Relaxed surfaces of SbPO5 (C2/c)

Miller indices refer to the conventional cell with roughly a = 6.8 Å, b = 8.0 Å, c = 7.2 Å, beta = 115.9°. A slab's termination, or an adsorbate's site, needn't be the most stable one. Unless it was free, the lattice is the bulk crystal's, which may come from another functional.

A (110) slab (30 O, 6 P and 6 Sb atoms), relaxed in r2SCAN+rVV10:
42
Lattice="5.2548 0 0 -1.9602 6.7501 0 0 0 30.0526" pbc="T T F"
O -0.363 2.631 7.103
P -0.618 3.219 8.401
O 3.269 4.013 8.495
O 0.433 4.256 8.941
O 4.575 2.157 9.605
O 2.129 6.254 9.581
Sb 2.074 4.341 9.986
Sb 3.203 1.008 10.305
O 1.968 2.438 10.447
O -0.353 6.667 10.836
O 3.622 4.56 11.32
O 0.908 4.62 11.616
P -0.418 5.396 11.721
O 4.033 0.89 12.062
O -0.592 5.845 13.188
O 2.374 2.144 13.45
P 3.726 1.411 13.472
O -0.42 2.39 13.853
O 3.7 0.226 14.441
O 1.3 4.337 14.618
Sb 1.186 2.478 15.026
Sb 0.206 5.853 15.026
O 1.071 0.619 15.434
O -1.328 4.73 15.612
O 2.791 2.566 16.199
O -0.003 2.812 16.603
P 3.9 3.545 16.581
O 1.003 5.861 16.865
O 3.594 4.066 17.991
P 0.829 6.31 18.331
O 1.463 0.336 18.436
O 4.004 0.396 18.733
O 0.764 5.039 19.217
O 0.403 2.518 19.606
Sb -0.832 3.948 19.747
Sb 0.297 0.615 20.066
O 3.051 2.799 20.447
O 3.537 5.452 20.472
O 1.939 0.7 21.111
O 4.357 0.943 21.557
P 2.989 1.737 21.651
O 2.735 2.325 22.949

A (11-2) slab (40 O, 8 P and 8 Sb atoms), relaxed in r2SCAN+rVV10:
56
Lattice="5.2548 0 0 1.4481 10.2061 0 0 0 27.8393" pbc="T T F"
O 4.893 7.646 7.344
O 3.441 7.801 7.374
O 1.626 0.072 8.142
P 3.039 8.84 8.561
O 1.595 5.689 8.922
O 1.601 8.481 8.945
Sb 2.196 2.048 8.971
O 4.118 5.653 9.037
Sb 5.445 7.113 9.212
O 4.037 8.476 9.666
P 2.832 5.268 9.781
O 2.868 3.774 9.99
O 0.562 2.286 10.173
O 3.145 1.036 10.305
O 2.811 5.989 11.142
O 5.557 7.062 11.098
P 0.551 2.854 11.614
O 5.749 4.389 11.589
O 5.942 9.701 12.068
O 3.182 9.766 12.135
Sb 3.15 0.963 12.215
O 4.556 2.363 12.347
O 1.792 2.401 12.395
Sb 1.269 6.061 12.394
P 1.933 9.313 12.886
O 2.007 7.796 13.092
O 4.933 6.227 13.574
O 2.254 5.1 13.702
O 3.114 0.924 14.137
O 1.884 10.003 14.265
O 4.81 8.434 14.747
P 4.884 6.917 14.953
O 3.576 3.623 15.444
Sb 5.548 10.169 15.445
O 0.813 3.661 15.492
Sb 2.219 5.06 15.624
O 3.634 6.464 15.704
O 6.129 6.529 15.771
O 4.875 1.634 16.25
P 4.818 3.17 16.225
O 2.557 0.035 16.697
O 6.514 9.168 16.741
O 2.224 4.988 17.534
O 4.807 3.738 17.666
O 2.5 2.25 17.849
P 2.537 0.755 18.059
O 2.78 7.753 18.173
Sb 1.372 9.117 18.628
O 1.25 0.371 18.802
O 3.773 0.335 18.917
Sb 3.172 3.975 18.868
O 5.215 7.749 18.895
P 3.778 7.39 19.278
O 3.743 5.952 19.697
O 3.376 8.429 20.465
O 1.924 8.583 20.496

A (100) slab (40 O, 8 P and 8 Sb atoms), relaxed in r2SCAN+rVV10:
56
Lattice="7.0289 0 0 0 8.0579 0 0 0 25.6182" pbc="T T F"
O 1.202 0.512 7.053
O 4.716 7.546 7.053
O 2.962 2.25 7.65
O 6.477 5.807 7.65
O 5.347 3.316 7.993
O 1.832 4.742 7.993
P 1.747 1.328 8.12
P 5.262 6.73 8.12
Sb 3.555 3.935 8.411
Sb 0.04 4.123 8.411
O 0.707 2.345 8.794
O 4.222 5.713 8.794
O 2.343 0.576 9.361
O 5.857 7.482 9.361
O 3.228 3.617 10.299
O 6.742 4.441 10.299
O 4.881 1.807 10.675
O 1.367 6.25 10.675
Sb 2.018 0.019 11.203
Sb 5.532 8.039 11.203
O 0.255 0.749 11.261
O 3.769 7.309 11.261
P 3.8 2.651 11.373
P 0.286 5.406 11.373
O 2.664 1.779 11.911
O 6.179 6.279 11.911
O 4.41 3.498 12.481
O 0.895 4.56 12.481
O 5.252 0.531 13.138
O 1.738 7.527 13.138
O 6.997 2.25 13.707
O 3.483 5.808 13.707
P 5.861 1.377 14.245
P 2.347 6.68 14.245
O 2.378 3.28 14.357
Sb 0.615 4.01 14.416
Sb 4.129 4.047 14.416
O 5.892 4.777 14.357
O 4.78 2.222 14.943
O 1.266 5.836 14.943
O 6.434 0.412 15.32
O 2.919 7.646 15.32
O 0.29 3.453 16.257
O 3.804 4.605 16.257
O 1.926 1.684 16.824
O 5.44 6.374 16.824
Sb 6.107 0.094 17.208
Sb 2.592 7.964 17.208
P 0.885 2.701 17.499
P 4.4 5.356 17.499
O 4.315 0.713 17.625
O 0.801 7.345 17.625
O 6.699 1.779 17.969
O 3.185 6.279 17.969
O 1.431 3.517 18.565
O 4.945 4.541 18.565
